Relaxed point defects in MgTe (F-43m)

Each is one defect in a periodic cell, named by the atoms that it adds and removes. Nearby atoms may have rearranged, and its site needn't be the most stable one. Unless it was free, the lattice is the bulk crystal's, which may come from another functional.

One interstitial Cu atom (CuMg64Te64, atomic moments summing to 0.4 μB), relaxed in r2SCAN+rVV10:
129
Lattice="-12.8827 0 12.8827 0 12.8827 12.8827 -12.8827 12.8827 0" pbc="T T T"
Mg -0.006 0.01 0.007
Mg -3.223 3.22 0.015
Mg -9.685 9.686 0.026
Mg -3.22 0.016 3.22
Mg -6.461 3.226 3.235
Mg -0.015 3.221 3.223
Mg -9.675 6.454 3.236
Mg -3.234 6.451 3.234
Mg -12.89 9.677 3.236
Mg -6.457 9.671 3.236
Mg -9.671 12.895 3.239
Te -4.845 4.837 4.845
Te -8.067 8.064 4.848
Te -14.504 14.504 4.845
Te -11.29 11.293 4.853
Mg -16.056 9.694 6.436
Mg -9.7 16.053 6.438
Mg -12.872 19.312 6.442
Mg -9.674 3.23 6.457
Mg -3.235 3.225 6.461
Mg -12.897 6.457 6.461
Mg -6.457 6.452 6.457
Mg -9.678 9.676 6.46
Mg -3.236 9.671 6.458
Mg -12.901 12.895 6.466
Mg -6.461 12.896 6.461
Te -8.066 4.843 8.066
Te -11.288 8.07 8.072
Te -4.848 8.064 8.067
Te -14.506 11.305 8.091
Te -8.072 11.288 8.072
Te -17.739 14.484 8.065
Te -11.312 14.502 8.088
Te -14.496 17.73 8.066
Mg -9.678 0.017 9.679
Mg -12.891 3.232 9.673
Mg -6.457 3.23 9.674
Mg -16.058 6.429 9.696
Mg -9.677 6.456 9.677
Mg -3.237 6.455 9.676
Mg -19.205 9.663 9.677
Mg -12.898 9.677 9.685
Mg -6.46 9.676 9.678
Mg -0.025 9.687 9.687
Mg -16.121 12.907 9.702
Mg -9.684 12.894 9.683
Mg -3.238 12.894 9.672
Mg -12.917 16.111 9.702
Mg -6.438 16.054 9.699
Mg -9.687 19.194 9.687
Te -11.288 4.847 11.29
Te -14.506 8.079 11.31
Te -8.072 8.069 11.289
Te -17.74 11.33 11.338
Te -11.299 11.295 11.299
Te -4.853 11.292 11.29
Te -20.948 14.504 11.282
Te -14.534 14.526 11.321
Te -8.09 14.502 11.311
Te -17.731 17.727 11.282
Te -11.349 17.728 11.348
Te -14.51 20.95 11.281
Mg -9.671 3.234 12.893
Mg -12.898 6.457 12.896
Mg -6.461 6.458 12.897
Mg -16.121 9.69 12.913
Mg -9.685 9.677 12.897
Mg -3.236 9.677 12.891
Mg -12.913 12.906 12.913
Mg -6.466 12.896 12.899
Mg -16.14 16.139 12.939
Mg -9.702 16.112 12.915
Mg -6.442 19.312 12.872
Mg -19.35 12.951 12.954
Mg -12.959 19.354 12.959
Te -14.505 4.842 14.504
Te -17.74 8.056 14.495
Te -11.311 8.079 14.505
Te -20.948 11.281 14.51
Te -14.531 11.309 14.53
Te -8.091 11.306 14.503
Te -24.163 14.499 14.501
Te -11.322 14.526 14.533
Te -4.845 14.503 14.504
Te -20.942 17.711 14.493
Te -8.066 17.729 14.495
Te -17.713 20.945 14.487
Te -11.281 20.949 14.51
Te -14.497 24.167 14.497
Te -17.763 14.573 14.576
Te -14.578 17.764 14.578
Mg -9.697 6.43 16.057
Mg -12.915 9.689 16.119
Mg -6.437 9.696 16.054
Mg -16.139 12.932 16.14
Mg -9.702 12.907 16.119
Mg -12.939 16.139 16.14
Mg -19.314 16.233 16.235
Mg -16.233 19.324 16.234
Te -20.991 20.987 17.583
Te -14.495 8.056 17.74
Te -17.732 11.279 17.732
Te -11.341 11.331 17.735
Te -20.94 14.494 17.717
Te -8.065 14.484 17.737
Te -24.156 17.711 17.716
Te -11.281 17.727 17.731
Te -14.486 20.945 17.713
Te -17.71 24.152 17.71
Te -14.576 14.573 17.763
Te -17.934 17.936 17.936
Mg -9.68 9.666 19.202
Mg -16.232 16.232 19.317
Mg -19.319 25.744 19.318
Mg -12.953 12.951 19.35
Mg -19.761 19.751 19.759
Te -14.509 11.281 20.949
Te -17.717 14.494 20.942
Te -11.281 14.503 20.949
Te -14.49 17.71 20.944
Te -20.999 17.582 20.997
Te -24.137 20.962 20.974
Te -17.584 20.985 20.989
Te -20.966 24.122 20.964
Cu -21.488 21.467 21.486
Te -20.973 20.961 24.138
Te -14.5 14.498 24.164
Te -17.716 17.711 24.156
Te -24.16 24.163 24.162

One interstitial Cl atom (ClMg64Te64, charge -1), relaxed in r2SCAN+rVV10:
129
Lattice="-12.8827 0 12.8827 0 12.8827 12.8827 -12.8827 12.8827 0" pbc="T T T"
Mg -6.422 6.421 0.057
Mg -9.687 9.686 0.061
Mg -3.223 0 3.224
Te -4.828 4.83 4.827
Te -8.054 8.053 4.831
Te -11.276 11.277 4.829
Te -14.492 14.497 4.824
Mg -6.419 0.059 6.418
Mg -6.439 6.441 6.438
Mg -0.061 6.421 6.421
Mg -16.045 9.685 6.418
Mg -9.664 9.667 6.44
Mg -12.887 12.888 6.443
Mg -9.685 16.045 6.42
Mg -16.101 16.102 6.441
Te -8.051 4.832 8.05
Te -11.271 8.052 8.051
Te -4.831 8.053 8.052
Te -14.477 11.295 8.061
Te -8.05 11.273 8.054
Te -17.691 14.51 8.06
Te -11.295 14.478 8.063
Te -14.51 17.691 8.062
Mg -9.684 0.058 9.683
Mg -16.044 6.42 9.682
Mg -9.663 6.439 9.664
Mg -12.885 9.664 9.664
Mg -6.437 9.665 9.666
Mg -0.06 9.685 9.686
Mg -16.133 12.854 9.685
Mg -9.665 12.885 9.666
Mg -6.418 16.044 9.685
Mg -19.322 16.1 9.663
Mg -12.861 16.126 9.688
Mg -16.101 19.322 9.665
Te -17.78 11.207 11.206
Te -11.215 17.771 11.214
Te -11.274 4.83 11.275
Te -8.048 8.05 11.273
Te -14.477 8.062 11.294
Te -11.275 11.272 11.278
Te -4.826 11.277 11.276
Te -20.925 14.509 11.294
Te -14.496 14.488 11.267
Te -8.061 14.477 11.296
Te -17.71 17.709 11.275
Te -14.509 20.925 11.296
Mg -12.878 0.001 12.879
Mg -16.106 3.23 12.878
Mg -12.885 6.444 12.886
Mg -16.132 9.686 12.853
Mg -9.661 9.663 12.886
Mg -19.301 12.853 12.854
Mg -12.891 12.886 12.889
Mg -6.44 12.887 12.887
Mg -22.543 16.1 12.886
Mg -16.098 16.094 12.888
Mg -9.688 16.126 12.858
Mg -19.319 19.32 12.887
Mg -12.858 19.299 12.858
Mg -16.098 22.546 12.887
Te -14.49 4.826 14.494
Te -17.693 8.062 14.507
Te -11.292 8.061 14.478
Te -20.926 11.296 14.51
Te -14.494 11.262 14.491
Te -8.059 11.296 14.477
Te -24.161 14.497 14.495
Te -17.719 14.488 14.49
Te -11.268 14.488 14.494
Te -4.823 14.497 14.492
Te -20.922 17.69 14.478
Te -14.493 17.714 14.492
Te -8.063 17.692 14.507
Te -17.687 20.925 14.477
Te -11.298 20.926 14.51
Te -14.492 24.165 14.493
Mg -9.681 6.419 16.045
Mg -6.416 9.685 16.043
Mg -16.1 6.444 16.098
Mg -19.323 9.664 16.1
Mg -12.855 9.686 16.13
Mg -22.545 12.888 16.101
Mg -16.095 12.886 16.095
Mg -9.686 12.854 16.131
Mg -25.759 16.112 16.11
Mg -19.297 16.124 16.127
Mg -12.888 16.094 16.096
Mg -6.442 16.102 16.098
Mg -16.127 19.298 16.128
Mg -9.665 19.322 16.1
Mg -12.887 22.546 16.101
Te -20.929 20.933 17.509
Te -14.509 8.063 17.691
Te -17.711 11.275 17.709
Te -20.925 14.478 17.692
Te -14.49 14.488 17.718
Te -8.061 14.51 17.689
Te -24.154 17.717 17.716
Te -11.276 17.71 17.709
Te -14.477 20.925 17.69
Te -17.711 24.158 17.712
Te -11.206 11.206 17.778
Te -17.771 17.77 17.772
Mg -16.101 9.665 19.322
Mg -19.321 12.885 19.322
Mg -12.853 12.853 19.299
Mg -16.126 16.125 19.298
Mg -9.664 16.1 19.321
Mg -12.885 19.322 19.321
Mg -19.448 19.445 19.447
Mg -22.413 22.411 19.455
Te -14.509 11.296 20.925
Te -17.69 14.477 20.925
Te -11.295 14.509 20.924
Te -20.934 17.51 20.935
Te -14.477 17.691 20.924
Te -24.359 20.934 20.937
Cl -20.936 20.929 20.934
Te -17.512 20.933 20.931
Te -20.935 24.357 20.933
Mg -22.421 19.448 22.42
Mg -19.457 22.412 22.412
Mg -16.098 12.888 22.545
Mg -12.884 16.102 22.543
Te -14.492 14.497 24.162
Te -17.714 17.716 24.155
Te -24.157 24.158 24.157
Te -20.939 20.935 24.358

One interstitial Cl atom (ClMg64Te64, charge +1), relaxed in r2SCAN+rVV10:
129
Lattice="-12.8827 0 12.8827 0 12.8827 12.8827 -12.8827 12.8827 0" pbc="T T T"
Mg -3.246 3.235 0.008
Te -12.419 14.353 2.789
Mg -9.841 12.917 3.354
Te -4.826 4.875 4.766
Te -8.04 8.056 4.812
Te -14.444 14.277 4.818
Te -11.272 11.107 4.899
Mg -9.655 3.238 6.429
Mg -3.178 3.377 6.384
Mg -6.431 6.472 6.424
Mg -9.622 9.575 6.514
Mg -6.486 12.932 6.464
Mg -9.673 16.127 6.486
Mg -12.793 12.712 6.563
Te -17.567 14.491 7.891
Te -8.033 4.857 8.021
Te -4.828 8.08 8.036
Te -14.443 17.759 8.027
Te -11.296 8.018 8.083
Te -14.532 11.22 8.094
Te -8.057 11.278 8.066
Te -11.277 14.487 8.057
Mg -6.281 3.272 9.486
Mg -3.218 6.468 9.635
Mg -9.651 6.442 9.663
Mg -19.328 9.677 9.65
Mg -12.883 9.65 9.69
Mg -6.437 9.673 9.671
Mg -16.101 12.896 9.671
Mg -9.657 12.884 9.686
Mg -12.877 16.109 9.665
Mg -6.453 16.129 9.684
Te -20.741 14.5 11.048
Te -17.693 17.733 11.238
Te -14.476 20.926 11.236
Te -11.295 4.853 11.268
Te -14.531 8.077 11.272
Te -8.05 8.054 11.275
Te -17.742 11.31 11.261
Te -11.282 11.282 11.279
Te -4.822 11.281 11.275
Te -14.498 14.512 11.264
Te -8.055 14.503 11.282
Te -11.272 17.723 11.26
Mg -9.434 3.299 12.578
Mg -3.245 9.596 12.835
Mg -6.449 6.424 12.868
Mg -19.355 6.488 12.89
Mg -12.873 6.521 12.857
Mg -22.569 9.715 12.891
Mg -16.123 9.716 12.873
Mg -9.652 9.683 12.873
Mg -19.357 12.91 12.877
Mg -12.887 12.905 12.882
Mg -6.443 12.885 12.873
Mg -16.108 16.121 12.872
Mg -9.671 16.116 12.881
Mg -12.884 19.325 12.873
Mg -25.707 12.977 12.989
Cl -23.428 14.255 13.501
Te -14.674 5.074 14.439
Te -14.469 24.049 14.413
Te -11.275 8.092 14.495
Te -17.835 8.209 14.473
Te -14.507 11.306 14.488
Te -8.047 11.284 14.491
Te -21.07 11.417 14.526
Te -17.726 14.508 14.472
Te -11.277 14.509 14.49
Te -4.813 14.481 14.5
Te -20.969 17.687 14.473
Te -14.496 17.718 14.482
Te -8.054 17.725 14.486
Te -17.726 20.903 14.48
Te -11.262 20.926 14.473
Mg -3.263 12.719 15.981
Mg -9.624 6.509 16.068
Mg -16.236 6.671 16.105
Mg -12.889 9.715 16.099
Mg -6.438 9.655 16.074
Mg -19.433 9.8 16.11
Mg -16.116 12.916 16.101
Mg -9.662 12.9 16.09
Mg -19.34 16.089 16.088
Mg -12.889 16.115 16.101
Mg -6.45 16.102 16.073
Mg -16.125 19.292 16.099
Mg -9.667 19.328 16.1
Mg -12.908 22.466 16.101
Mg -13.106 3.989 16.339
Te -14.525 8.145 17.73
Te -17.76 11.346 17.716
Te -11.268 11.301 17.709
Te -21.009 14.532 17.702
Te -14.502 14.512 17.712
Te -8.046 14.511 17.699
Te -17.743 17.69 17.711
Te -11.275 17.722 17.709
Te -14.519 20.888 17.721
Te -20.909 20.952 17.71
Te -17.71 24.114 17.704
Te -24.082 17.963 17.889
Mg -9.641 9.696 19.299
Mg -16.143 9.761 19.338
Mg -12.88 12.914 19.319
Mg -6.431 12.888 19.274
Mg -16.127 16.096 19.332
Mg -19.33 19.313 19.326
Mg -12.895 19.297 19.334
Mg -16.114 22.498 19.327
Mg -12.894 6.663 19.429
Te -14.505 11.338 20.948
Te -11.26 14.514 20.928
Te -14.518 17.703 20.945
Te -17.733 20.919 20.944
Te -20.907 24.18 20.905
Te -17.73 14.508 20.971
Te -20.949 17.741 20.962
Te -24.117 21.065 21.01
Mg -9.649 12.888 22.517
Mg -12.885 16.103 22.532
Mg -12.9 9.755 22.586
Mg -16.086 12.929 22.597
Mg -16.12 19.318 22.554
Mg -22.548 19.368 22.568
Te -14.449 14.532 24.231
Te -17.738 17.739 24.185
Te -20.949 20.99 24.169
Te -24.169 24.23 24.183

One interstitial F atom (FMg27Te27, charge +1), loosely relaxed in r2SCAN+rVV10:
55
Lattice="9.662 0 -9.662 0 9.662 -9.662 9.662 9.662 0" pbc="T T T"
Mg 10.034 10.027 -19.263
Te 17.854 17.641 -17.938
Te 14.342 14.249 -17.817
Te 10.346 11.199 -16.589
Mg 16.165 19.112 -16.346
Mg 12.93 16.045 -16.189
Mg 12.729 9.665 -15.729
Te 8.271 11.012 -14.654
Te 17.661 14.442 -14.561
Te 14.579 17.646 -14.615
Te 11.246 7.795 -14.375
Te 14.479 11.299 -14.363
Te 11.362 14.741 -14.271
Mg 16.104 16.047 -12.915
Mg 16.134 9.685 -12.752
Mg 12.882 12.92 -12.776
Mg 9.769 9.461 -12.746
Te 5.01 11.213 -11.517
Te 11.297 11.216 -11.256
Te 8.147 14.471 -11.289
Te 11.223 4.736 -11.24
Te 7.988 8.002 -11.245
Te 14.528 7.966 -11.241
Te 17.78 11.321 -11.191
Te 14.496 14.552 -11.205
Te 11.363 17.865 -11.237
Mg 9.669 6.443 -9.674
Mg 12.925 9.602 -9.654
Mg 6.427 9.68 -9.656
Mg 6.442 3.234 -9.646
Mg 3.207 6.511 -9.626
Mg 9.707 12.832 -9.641
Mg 6.423 15.951 -9.632
F 1.97 11.201 -9.324
Te 7.843 5.076 -8.057
Te 11.276 8.022 -8.052
Te 14.545 11.23 -8.062
Te 8.052 11.252 -8.058
Te 11.321 14.462 -8.072
Te 4.6 8.334 -8.006
Mg 6.378 12.81 -6.464
Mg 12.911 12.837 -6.473
Mg 9.619 16.033 -6.516
Mg 6.254 6.717 -6.438
Mg 9.675 9.659 -6.448
Mg 9.467 4.014 -6.185
Te 4.872 4.834 -4.904
Te 11.289 11.269 -4.857
Te 8.019 8.125 -4.804
Mg 12.952 9.607 -3.374
Mg 6.52 3.367 -3.279
Mg 9.627 12.873 -3.282
Mg 3.276 6.285 -3.12
Mg 9.645 6.666 -3.079
Mg 3.165 2.921 -0.243

One interstitial F atom (FMg64Te64, charge -1), relaxed in r2SCAN+rVV10:
129
Lattice="-12.8827 0 12.8827 0 12.8827 12.8827 -12.8827 12.8827 0" pbc="T T T"
Mg -0.007 0.002 0.005
Mg -6.408 6.403 0.066
Mg -9.702 9.691 0.074
Te -4.821 4.814 4.818
Te -8.044 8.035 4.816
Te -11.266 11.258 4.814
Te -14.485 14.481 4.821
Mg -6.407 0.064 6.405
Mg -6.433 6.425 6.43
Mg -0.068 6.402 6.406
Mg -9.655 9.647 6.426
Mg -12.874 12.869 6.437
Mg -16.094 16.088 6.44
Te -8.043 4.811 8.04
Te -11.263 8.029 8.034
Te -4.819 8.035 8.042
Te -14.482 11.255 8.035
Te -8.037 11.256 8.033
Te -11.26 14.478 8.036
Te -17.678 14.492 8.062
Te -14.497 17.672 8.061
Mg -12.878 9.643 9.646
Mg -9.648 12.873 9.647
Mg -9.702 0.069 9.698
Mg -9.654 6.421 9.652
Mg -6.429 9.647 9.652
Mg -0.076 9.691 9.699
Mg -16.145 12.797 9.687
Mg -19.315 16.082 9.658
Mg -12.805 16.138 9.69
Mg -16.089 19.306 9.658
Te -17.829 11.091 11.092
Te -11.101 17.82 11.098
Te -14.464 14.455 11.223
Te -11.266 4.811 11.263
Te -14.483 8.033 11.257
Te -8.036 8.029 11.262
Te -11.254 11.249 11.253
Te -4.817 11.258 11.264
Te -20.914 14.497 11.301
Te -8.037 14.478 11.259
Te -17.697 17.69 11.27
Te -14.503 20.903 11.302
Mg -16.146 9.684 12.8
Mg -19.265 12.765 12.772
Mg -16.065 16.052 12.847
Mg -9.692 16.138 12.802
Mg -12.779 19.249 12.777
Mg -12.875 6.435 12.873
Mg -9.648 9.643 12.877
Mg -12.872 12.863 12.87
Mg -6.439 12.869 12.873
Mg -22.529 16.1 12.89
Mg -19.307 19.3 12.879
Mg -16.104 22.522 12.89
Te -17.685 14.411 14.42
Te -14.426 17.671 14.424
Te -14.486 4.819 14.484
Te -11.259 8.033 14.482
Te -17.68 8.058 14.496
Te -14.463 11.215 14.462
Te -20.916 11.294 14.502
Te -8.037 11.255 14.481
Te -24.152 14.49 14.493
Te -11.224 14.455 14.462
Te -4.823 14.481 14.483
Te -20.913 17.694 14.497
Te -8.063 17.672 14.494
Te -17.7 20.907 14.497
Te -11.305 20.903 14.501
Te -14.494 24.147 14.492
Mg -19.282 16.032 16.04
Mg -16.046 19.271 16.044
Mg -16.095 6.437 16.092
Mg -19.316 9.652 16.088
Mg -12.802 9.684 16.145
Mg -16.062 12.84 16.06
Mg -9.69 12.796 16.144
Mg -22.531 12.886 16.103
Mg -25.758 16.1 16.103
Mg -12.849 16.053 16.063
Mg -6.443 16.088 16.091
Mg -22.531 19.314 16.1
Mg -9.66 19.306 16.087
Mg -19.316 22.529 16.099
Mg -12.892 22.521 16.102
Mg -16.103 25.755 16.101
Te -17.635 17.622 17.632
Te -14.499 8.057 17.677
Te -17.698 11.265 17.695
Te -14.422 14.412 17.682
Te -20.916 14.49 17.701
Te -8.064 14.493 17.675
Te -24.154 17.71 17.711
Te -11.272 17.69 17.695
Te -20.878 20.876 17.676
Te -14.499 20.907 17.698
Te -17.712 24.152 17.71
Te -11.094 11.09 17.829
Mg -19.25 19.241 19.247
Mg -16.092 9.652 19.313
Mg -12.776 12.766 19.262
Mg -19.308 12.873 19.306
Mg -16.043 16.033 19.28
Mg -22.533 16.097 19.317
Mg -9.66 16.083 19.312
Mg -12.881 19.301 19.305
Mg -16.101 22.528 19.314
Mg -22.228 22.225 19.739
Te -14.505 11.294 20.912
Te -17.702 14.49 20.914
Te -11.304 14.497 20.91
Te -20.882 17.674 20.881
Te -14.499 17.694 20.91
Te -24.388 20.93 20.932
Te -17.678 20.875 20.876
Te -20.936 24.385 20.932
F -21.164 21.163 21.163
Mg -22.229 19.739 22.227
Mg -19.741 22.225 22.226
Mg -16.105 12.885 22.529
Mg -19.317 16.097 22.532
Mg -12.892 16.1 22.527
Mg -16.101 19.314 22.529
Te -14.494 14.49 24.15
Te -17.712 17.71 24.153
Te -24.167 24.158 24.164
Te -20.935 20.93 24.385
Mg -16.104 16.1 25.757

One interstitial C atom (CMg27Te27, charge +2), relaxed in r2SCAN+rVV10:
55
Lattice="9.662 0 -9.662 0 9.662 -9.662 9.662 9.662 0" pbc="T T T"
Mg 9.69 9.849 -19.077
Te 12.7 11.429 -17.902
C 10.804 11.325 -17.685
Te 14.416 14.454 -17.708
Te 17.683 17.763 -17.669
Te 11.131 8.142 -14.582
Te 8.002 11.223 -14.62
Te 11.103 14.376 -14.574
Te 17.665 14.516 -14.48
Te 14.35 17.654 -14.517
Te 14.551 11.332 -14.397
Mg 12.684 6.531 -12.968
Mg 9.558 9.723 -12.881
Mg 12.749 12.907 -12.883
Mg 15.987 16.091 -12.906
Mg 16.153 9.625 -12.738
Te 11.136 4.887 -11.352
Te 4.81 11.216 -11.364
Te 7.981 8.033 -11.341
Te 14.39 7.999 -11.278
Te 11.207 11.257 -11.282
Te 7.947 14.453 -11.259
Te 14.379 14.505 -11.298
Te 17.722 11.307 -11.166
Te 11.127 17.785 -11.178
Mg 9.566 6.483 -9.659
Mg 16.15 6.543 -9.677
Mg 6.481 9.637 -9.691
Mg 12.812 9.668 -9.655
Mg 9.621 12.867 -9.665
Mg 15.987 12.912 -9.68
Mg 12.757 16.09 -9.699
Te 8.011 4.792 -8.098
Te 4.84 7.985 -8.104
Te 11.195 8.049 -8.074
Te 8.008 11.25 -8.064
Te 14.42 11.276 -8.068
Te 11.218 14.477 -8.055
Mg 9.627 3.029 -6.674
Mg 9.597 16.057 -6.483
Mg 6.457 6.346 -6.408
Mg 12.687 6.41 -6.426
Mg 9.597 9.627 -6.435
Mg 15.946 9.624 -6.446
Mg 6.508 12.875 -6.437
Mg 12.821 12.865 -6.448
Mg 3.683 9.23 -5.975
Te 11.198 11.259 -4.856
Te 4.72 4.847 -4.786
Te 7.978 8.039 -4.805
Mg 6.492 3.206 -3.376
Mg 12.721 9.592 -3.26
Mg 9.583 12.828 -3.262
Mg 9.593 6.417 -3.2
Mg 3.9 4.028 -0.917

One interstitial C atom (CMg27Te27, charge +4), relaxed in r2SCAN+rVV10:
55
Lattice="9.662 0 -9.662 0 9.662 -9.662 9.662 9.662 0" pbc="T T T"
Te 14.533 14.436 -17.789
Te 11.364 11.244 -17.738
Te 17.716 17.63 -17.716
Mg 16.095 12.899 -16.099
Te 11.33 8.005 -14.534
Te 14.53 11.226 -14.545
Te 17.793 14.436 -14.544
Te 8.125 11.259 -14.439
Te 14.25 17.257 -14.272
Te 11.65 14.764 -14.217
C 13.357 15.61 -13.377
Mg 9.766 9.559 -12.911
Mg 12.831 12.453 -12.864
Mg 6.878 6.44 -12.838
Te 14.202 14.748 -11.682
Te 17.717 11.268 -11.361
Te 11.328 4.776 -11.327
Te 14.531 8.006 -11.328
Te 4.907 11.214 -11.319
Te 8.075 14.428 -11.294
Te 8.137 8.117 -11.199
Te 11.203 11.188 -11.192
Te 11.197 17.781 -11.198
Mg 9.767 6.4 -9.767
Mg 12.933 9.573 -9.754
Mg 9.6 0.05 -9.617
Mg 6.469 9.689 -9.622
Mg 9.628 12.863 -9.626
Mg 3.037 6.622 -9.477
Mg 6.758 2.949 -9.426
Te 8.113 4.891 -8.068
Te 4.904 8.011 -8.079
Te 11.194 8.134 -8.149
Te 14.463 11.253 -8.096
Te 11.306 14.423 -8.077
Te 8.019 11.308 -8.026
Mg 12.815 6.439 -6.893
Mg 6.759 0.262 -6.729
Mg 9.472 2.934 -6.734
Mg 0.082 6.405 -6.458
Mg 3.272 9.581 -6.462
Mg 9.619 9.697 -6.472
Mg 3.25 3.23 -6.421
Mg 6.422 6.409 -6.412
Te 4.858 4.795 -4.854
Te 8.073 8.031 -4.897
Te 11.316 11.216 -4.905
Mg 0.093 3.182 -3.272
Mg 3.257 6.4 -3.258
Mg 6.445 9.598 -3.268
Mg 6.426 3.234 -3.245
Mg 3.059 0.139 -3.059
Mg 9.461 6.634 -3.029
Mg 3.274 3.178 -0.096
Mg 6.447 6.407 -0.074

One interstitial C atom (CMg27Te27), loosely relaxed in r2SCAN+rVV10:
55
Lattice="9.662 0 -9.662 0 9.662 -9.662 9.662 9.662 0" pbc="T T T"
Mg 9.92 9.87 -18.914
Te 11.824 12.735 -18.109
Te 14.794 14.733 -17.678
Te 17.808 17.803 -17.618
C 10.832 11.121 -17.382
Mg 12.435 9.875 -16.44
Mg 9.592 12.469 -16.198
Mg 12.763 15.91 -16.077
Mg 19.291 16.049 -16.047
Mg 15.987 19.187 -16.027
Te 11.235 8.107 -14.553
Te 14.336 11.248 -14.645
Te 11.075 14.359 -14.484
Te 14.401 17.522 -14.45
Te 7.999 11.074 -14.445
Te 17.745 14.395 -14.407
Mg 12.917 6.582 -12.983
Mg 16.072 9.778 -12.918
Mg 12.791 12.824 -12.919
Mg 12.844 19.23 -12.89
Mg 9.616 9.535 -12.793
Mg 16.075 15.984 -12.823
Te 5.036 11.117 -11.466
Te 11.4 4.826 -11.313
Te 14.485 8.134 -11.284
Te 14.418 14.387 -11.257
Te 7.991 14.502 -11.281
Te 8.075 7.856 -11.183
Te 11.211 11.218 -11.243
Te 11.201 17.79 -11.174
Te 17.783 11.215 -11.14
Mg 16.288 6.704 -9.716
Mg 9.62 12.88 -9.67
Mg 12.847 16.095 -9.694
Mg 6.483 9.558 -9.644
Mg 12.823 9.641 -9.608
Mg 16.071 12.828 -9.629
Mg 9.685 6.25 -9.539
Te 4.682 8.139 -8.066
Te 8.048 11.232 -8.057
Te 11.231 14.485 -8.054
Te 11.259 7.96 -8.017
Te 14.461 11.21 -7.995
Te 7.981 4.73 -7.945
Mg 6.346 6.495 -6.476
Mg 12.84 12.866 -6.453
Mg 9.647 9.611 -6.439
Mg 6.465 12.834 -6.413
Te 4.792 4.829 -4.837
Te 7.984 8.07 -4.824
Te 11.276 11.217 -4.833
Mg 6.538 3.209 -3.374
Mg 9.64 6.48 -3.204
Mg 9.699 12.77 -3.153
Mg 4.156 3.673 -0.568

One interstitial C atom (CMg27Te27, charge -2), loosely relaxed in r2SCAN+rVV10:
55
Lattice="9.662 0 -9.662 0 9.662 -9.662 9.662 9.662 0" pbc="T T T"
Mg 16.009 16.05 -19.214
Mg 12.381 12.383 -18.84
C 11.467 10.755 -17.916
Te 17.827 17.578 -17.84
Te 14.32 14.365 -17.728
Te 9.957 11.063 -16.372
Mg 7.027 9.9 -16.224
Te 14.717 17.824 -14.672
Te 11.439 7.896 -14.624
Te 14.417 11.151 -14.647
Te 17.764 14.395 -14.554
Te 11.293 14.69 -14.438
Te 7.563 11.49 -13.974
Mg 9.851 9.913 -13.516
Mg 6.556 6.499 -12.992
Mg 3.391 9.628 -12.968
Mg 12.925 12.88 -13.034
Mg 16.086 9.723 -12.883
Mg 12.794 6.378 -12.789
Te 8.255 8.16 -11.518
Te 11.306 11.267 -11.431
Te 14.633 14.441 -11.418
Te 11.423 17.688 -11.357
Te 14.504 8.026 -11.277
Te 17.841 11.152 -11.204
Te 8.032 14.572 -11.218
Te 11.28 4.7 -11.114
Te 4.599 11.248 -11.036
Mg 6.547 9.624 -9.856
Mg 9.694 12.844 -9.774
Mg 13 16.021 -9.79
Mg 6.572 3.214 -9.703
Mg 9.671 6.532 -9.749
Mg 12.946 9.74 -9.724
Mg 0.475 9.703 -9.496
Te 4.937 8.011 -8.229
Te 11.378 14.4 -8.163
Te 8.005 5.005 -8.072
Te 11.319 8.122 -8.106
Te 8.067 11.265 -8.13
Te 14.647 11.263 -8.073
Mg 3.078 9.7 -6.966
Mg 3.319 3.178 -6.474
Mg 12.963 6.539 -6.457
Mg 9.694 9.701 -6.481
Mg 6.387 12.84 -6.487
Mg 9.741 16.007 -6.513
Mg 6.372 6.539 -6.435
Mg 9.077 3.726 -5.847
Te 4.786 4.889 -4.81
Te 8.055 8.107 -4.843
Te 11.339 11.262 -4.845
Mg 0.028 3.177 -3.173
Mg 9.649 6.556 -3.149
Mg 6.032 3.434 -2.799

One interstitial C atom (CMg27Te27, charge -1, atomic moments summing to 0.5 μB), relaxed in r2SCAN+rVV10:
55
Lattice="9.662 0 -9.662 0 9.662 -9.662 9.662 9.662 0" pbc="T T T"
Mg 16.067 16.116 -19.185
Mg 12.595 12.445 -19.088
C 11.78 10.833 -18.01
Te 17.813 17.773 -17.759
Te 14.367 14.365 -17.747
Te 10.363 11.194 -16.475
Mg 6.527 9.709 -16.134
Te 11.462 7.956 -14.596
Te 14.464 11.175 -14.6
Te 17.754 14.447 -14.567
Te 14.534 17.686 -14.596
Te 11.19 14.629 -14.425
Te 7.719 11.374 -14.206
Mg 9.799 9.741 -13.242
Mg 12.854 12.836 -13.038
Mg 16.16 16.092 -12.966
Mg 12.96 19.289 -12.94
Mg 12.868 6.385 -12.814
Mg 16.122 9.726 -12.844
Te 8.198 8.082 -11.487
Te 11.27 11.261 -11.371
Te 14.529 14.421 -11.421
Te 14.523 8.044 -11.255
Te 11.36 17.751 -11.252
Te 11.316 4.71 -11.173
Te 4.75 11.206 -11.174
Te 17.851 11.237 -11.19
Te 8.036 14.562 -11.185
Mg 9.697 6.48 -9.765
Mg 6.569 9.604 -9.805
Mg 12.968 16.039 -9.76
Mg 12.887 9.685 -9.713
Mg 9.693 12.866 -9.709
Mg 16.135 12.869 -9.723
Mg 0.484 9.913 -9.489
Te 7.921 5.024 -8.164
Te 4.956 7.986 -8.217
Te 11.277 8.07 -8.092
Te 8.074 11.255 -8.106
Te 14.517 11.285 -8.088
Te 11.324 14.477 -8.116
Mg 3.228 9.704 -6.904
Mg 3.253 3.231 -6.459
Mg 12.858 6.411 -6.484
Mg 0.05 6.451 -6.48
Mg 9.684 9.679 -6.462
Mg 6.411 12.845 -6.478
Mg 6.393 6.546 -6.408
Mg 9.045 3.726 -6.055
Te 4.84 4.853 -4.82
Te 8.065 8.1 -4.808
Te 11.314 11.269 -4.846
Mg 0.023 3.221 -3.215
Mg 9.642 6.56 -3.097
Mg 6.221 3.345 -2.942
